Relaxed structures from a DFT study of atomic C adsorbed on Mo(110) precovered with 8.9 C per nm²

They can include metastable forms and reference structures, such as a clean host or a free molecule. Learned potentials proposed many of the starting structures, and made any amorphous part.

A slab (C11Mo64), relaxed in rev-vdW-DF2 with the first 32 atoms held:
75
Lattice="10.9074 0 0 -3.6358 10.2836 0 0 0 22.5" pbc="T T F"
Mo 0 0 6
Mo 2.727 0 6
Mo 5.454 0 6
Mo 8.181 0 6
Mo -0.909 2.571 6
Mo 1.818 2.571 6
Mo 4.545 2.571 6
Mo 7.272 2.571 6
Mo -1.818 5.142 6
Mo 0.909 5.142 6
Mo 3.636 5.142 6
Mo 6.363 5.142 6
Mo -2.727 7.713 6
Mo 0 7.713 6
Mo 2.727 7.713 6
Mo 5.454 7.713 6
Mo 0.909 1.285 8.226
Mo 3.636 1.285 8.226
Mo 6.363 1.285 8.226
Mo 9.089 1.285 8.226
Mo 0 3.856 8.226
Mo 2.727 3.856 8.226
Mo 5.454 3.856 8.226
Mo 8.181 3.856 8.226
Mo -0.909 6.427 8.226
Mo 1.818 6.427 8.226
Mo 4.545 6.427 8.226
Mo 7.272 6.427 8.226
Mo -1.818 8.998 8.226
Mo 0.909 8.998 8.226
Mo 3.636 8.998 8.226
Mo 6.363 8.998 8.226
Mo 5.379 0.034 10.353
Mo 1.781 2.523 10.421
Mo 4.526 2.588 10.445
Mo -1.792 5.15 10.381
Mo 0.011 7.717 10.426
Mo 5.502 7.749 10.384
Mo -3.543 10.24 10.351
Mo -0.906 10.276 10.437
Mo 7.224 2.589 10.543
Mo 0.89 5.13 10.527
Mo 3.611 5.127 10.518
Mo 6.362 5.17 10.495
Mo 8.184 7.649 10.476
Mo 8.135 0.002 10.61
Mo 9.944 2.566 10.597
Mo 2.753 7.719 10.567
C 9.795 0.82 11.812
C 2.964 9.372 11.86
Mo 3.54 1.216 12.625
Mo 2.211 3.61 12.634
Mo 5.269 3.757 12.631
C 6.58 5.495 12.619
Mo -0.77 6.45 12.626
Mo 4.913 6.632 12.641
Mo -1.848 8.97 12.641
Mo 6.456 9.143 12.593
Mo 6.152 0.994 12.666
Mo 8.218 4.282 12.693
C 0.708 4.998 12.72
Mo 0.939 8.943 12.658
Mo 2.155 6.467 12.849
C 3.641 5.026 12.931
Mo 0.729 1.326 12.968
C 7.022 2.71 13.095
Mo 8.811 1.634 13.294
Mo 7.54 6.839 13.736
Mo 3.735 8.872 13.666
C 2.277 0.223 13.786
Mo -0.453 3.977 14.04
C 5.678 7.955 14.03
C 2.063 8.038 14.142
C -1.799 5.549 14.194
C -0.545 2.004 14.409

A slab (C11Mo64), relaxed in rev-vdW-DF2 with the first 32 atoms held:
75
Lattice="10.9074 0 0 -3.6358 10.2836 0 0 0 22.5" pbc="T T F"
Mo 0 0 6
Mo 2.727 0 6
Mo 5.454 0 6
Mo 8.181 0 6
Mo -0.909 2.571 6
Mo 1.818 2.571 6
Mo 4.545 2.571 6
Mo 7.272 2.571 6
Mo -1.818 5.142 6
Mo 0.909 5.142 6
Mo 3.636 5.142 6
Mo 6.363 5.142 6
Mo -2.727 7.713 6
Mo 0 7.713 6
Mo 2.727 7.713 6
Mo 5.454 7.713 6
Mo 0.909 1.285 8.226
Mo 3.636 1.285 8.226
Mo 6.363 1.285 8.226
Mo 9.089 1.285 8.226
Mo 0 3.856 8.226
Mo 2.727 3.856 8.226
Mo 5.454 3.856 8.226
Mo 8.181 3.856 8.226
Mo -0.909 6.427 8.226
Mo 1.818 6.427 8.226
Mo 4.545 6.427 8.226
Mo 7.272 6.427 8.226
Mo -1.818 8.998 8.226
Mo 0.909 8.998 8.226
Mo 3.636 8.998 8.226
Mo 6.363 8.998 8.226
Mo 5.374 0.072 10.346
Mo -3.54 10.24 10.322
Mo 1.775 2.511 10.402
Mo 4.491 2.571 10.405
Mo 6.362 5.188 10.447
Mo 0.03 7.744 10.417
Mo 5.489 7.728 10.436
Mo -0.912 10.26 10.444
Mo -1.759 5.112 10.458
Mo 3.624 5.144 10.545
Mo 0.883 5.164 10.525
Mo -2.681 7.652 10.475
Mo 8.163 0.004 10.609
Mo 7.206 2.631 10.574
Mo 2.773 7.736 10.623
Mo 9.955 2.559 10.659
C 9.796 0.724 11.835
C 2.951 9.44 11.831
C 6.941 6.774 11.921
Mo 6.497 9.029 12.542
Mo 3.519 1.219 12.631
Mo 2.149 3.607 12.586
Mo 5.096 3.641 12.591
Mo 6.152 1.019 12.683
Mo 7.719 4.696 12.716
C 0.729 5.081 12.696
Mo -0.737 6.577 12.66
Mo 0.991 8.948 12.67
Mo -1.786 9.042 12.692
Mo 5.044 6.499 12.796
Mo 2.197 6.444 12.886
Mo 0.643 1.32 13.018
C 6.938 2.862 13.018
C 3.621 4.995 12.991
Mo 8.709 1.816 13.095
Mo -0.715 3.961 13.544
Mo 3.8 8.765 13.559
C 2.253 0.297 13.837
Mo 7.596 7.027 13.942
C -1.833 5.592 14.119
C 2.125 8.045 14.148
C 5.685 7.986 14.148
C -0.59 2.102 14.316

A slab (C11Mo64), relaxed in rev-vdW-DF2 with the first 32 atoms held:
75
Lattice="10.9074 0 0 -3.6358 10.2836 0 0 0 22.5" pbc="T T F"
Mo 0 0 6
Mo 2.727 0 6
Mo 5.454 0 6
Mo 8.181 0 6
Mo -0.909 2.571 6
Mo 1.818 2.571 6
Mo 4.545 2.571 6
Mo 7.272 2.571 6
Mo -1.818 5.142 6
Mo 0.909 5.142 6
Mo 3.636 5.142 6
Mo 6.363 5.142 6
Mo -2.727 7.713 6
Mo 0 7.713 6
Mo 2.727 7.713 6
Mo 5.454 7.713 6
Mo 0.909 1.285 8.226
Mo 3.636 1.285 8.226
Mo 6.363 1.285 8.226
Mo 9.089 1.285 8.226
Mo 0 3.856 8.226
Mo 2.727 3.856 8.226
Mo 5.454 3.856 8.226
Mo 8.181 3.856 8.226
Mo -0.909 6.427 8.226
Mo 1.818 6.427 8.226
Mo 4.545 6.427 8.226
Mo 7.272 6.427 8.226
Mo -1.818 8.998 8.226
Mo 0.909 8.998 8.226
Mo 3.636 8.998 8.226
Mo 6.363 8.998 8.226
Mo -3.528 10.228 10.321
Mo 2.729 0.003 10.417
Mo 5.376 0.084 10.357
Mo 1.783 2.54 10.402
Mo 9.072 5.118 10.436
Mo 5.492 7.718 10.387
Mo 4.49 2.588 10.459
Mo 7.226 2.575 10.49
Mo 0.827 5.138 10.527
Mo 3.583 5.136 10.509
Mo 6.348 5.139 10.505
Mo -2.688 7.685 10.496
Mo 0.04 7.728 10.47
Mo 9.914 2.516 10.596
Mo 2.792 7.766 10.591
Mo 4.55 10.262 10.593
C 9.803 0.703 11.814
C 2.97 9.539 11.861
Mo 2.096 3.631 12.634
Mo 4.857 6.585 12.645
C 8.118 7.595 12.618
Mo 1.003 9.022 12.639
Mo 6.544 8.988 12.636
Mo -1.596 9.265 12.644
Mo 6.394 1.206 12.705
Mo 3.601 1.263 12.679
Mo 5.066 3.741 12.715
Mo 8.089 3.978 12.684
C 6.48 5.281 12.68
Mo -1.027 6.354 12.664
Mo 0.727 1.33 12.79
C 0.603 5.009 12.755
Mo 2.021 6.505 12.791
C 3.513 5.066 12.873
Mo 8.84 1.478 13.328
Mo 3.755 8.837 13.606
C 4.98 2.08 13.835
Mo -0.512 3.837 14.018
Mo 7.299 6.516 13.999
C 5.602 7.877 14.093
C 2.079 8.071 14.127
C 8.95 5.252 14.216
C -0.463 1.869 14.372

A slab (C10Mo64), relaxed in rev-vdW-DF2 with the first 32 atoms held:
74
Lattice="10.9074 0 0 -3.6358 10.2836 0 0 0 22.5" pbc="T T F"
Mo 0 0 6
Mo 2.727 0 6
Mo 5.454 0 6
Mo 8.181 0 6
Mo -0.909 2.571 6
Mo 1.818 2.571 6
Mo 4.545 2.571 6
Mo 7.272 2.571 6
Mo -1.818 5.142 6
Mo 0.909 5.142 6
Mo 3.636 5.142 6
Mo 6.363 5.142 6
Mo -2.727 7.713 6
Mo 0 7.713 6
Mo 2.727 7.713 6
Mo 5.454 7.713 6
Mo 0.909 1.285 8.226
Mo 3.636 1.285 8.226
Mo 6.363 1.285 8.226
Mo 9.089 1.285 8.226
Mo 0 3.856 8.226
Mo 2.727 3.856 8.226
Mo 5.454 3.856 8.226
Mo 8.181 3.856 8.226
Mo -0.909 6.427 8.226
Mo 1.818 6.427 8.226
Mo 4.545 6.427 8.226
Mo 7.272 6.427 8.226
Mo -1.818 8.998 8.226
Mo 0.909 8.998 8.226
Mo 3.636 8.998 8.226
Mo 6.363 8.998 8.226
Mo 5.369 0.055 10.348
Mo 5.503 7.74 10.346
Mo 2.718 0.001 10.446
Mo 1.781 2.531 10.424
Mo -1.786 5.132 10.373
Mo 0.008 7.724 10.411
Mo -3.54 10.227 10.37
Mo 4.522 2.603 10.46
Mo 0.907 5.124 10.522
Mo 3.634 5.147 10.534
Mo 6.373 5.181 10.52
Mo 8.189 7.64 10.473
Mo 2.738 7.721 10.544
Mo 9.949 2.54 10.604
Mo 7.229 2.594 10.562
Mo 4.507 10.274 10.604
C 9.802 0.748 11.846
C 2.931 9.379 11.812
Mo 3.543 1.221 12.641
Mo 2.289 3.627 12.624
Mo 5.312 3.813 12.636
Mo -0.714 6.44 12.599
Mo 4.974 6.755 12.619
Mo -1.871 8.969 12.635
Mo 6.333 9.046 12.61
Mo 6.142 0.995 12.677
Mo 8.236 4.302 12.698
C 0.772 4.998 12.696
C 6.602 5.552 12.736
Mo 0.911 8.931 12.668
Mo 0.745 1.334 12.94
C 3.702 5.104 12.918
Mo 2.198 6.493 12.855
C 7.073 2.706 13.005
Mo 8.829 1.587 13.315
Mo 3.734 8.995 13.587
Mo 7.744 6.85 13.738
C 2.264 0.218 13.785
Mo -0.401 3.956 13.993
C 2.098 8.103 14.119
C -1.707 5.523 14.22
C -0.534 1.992 14.407
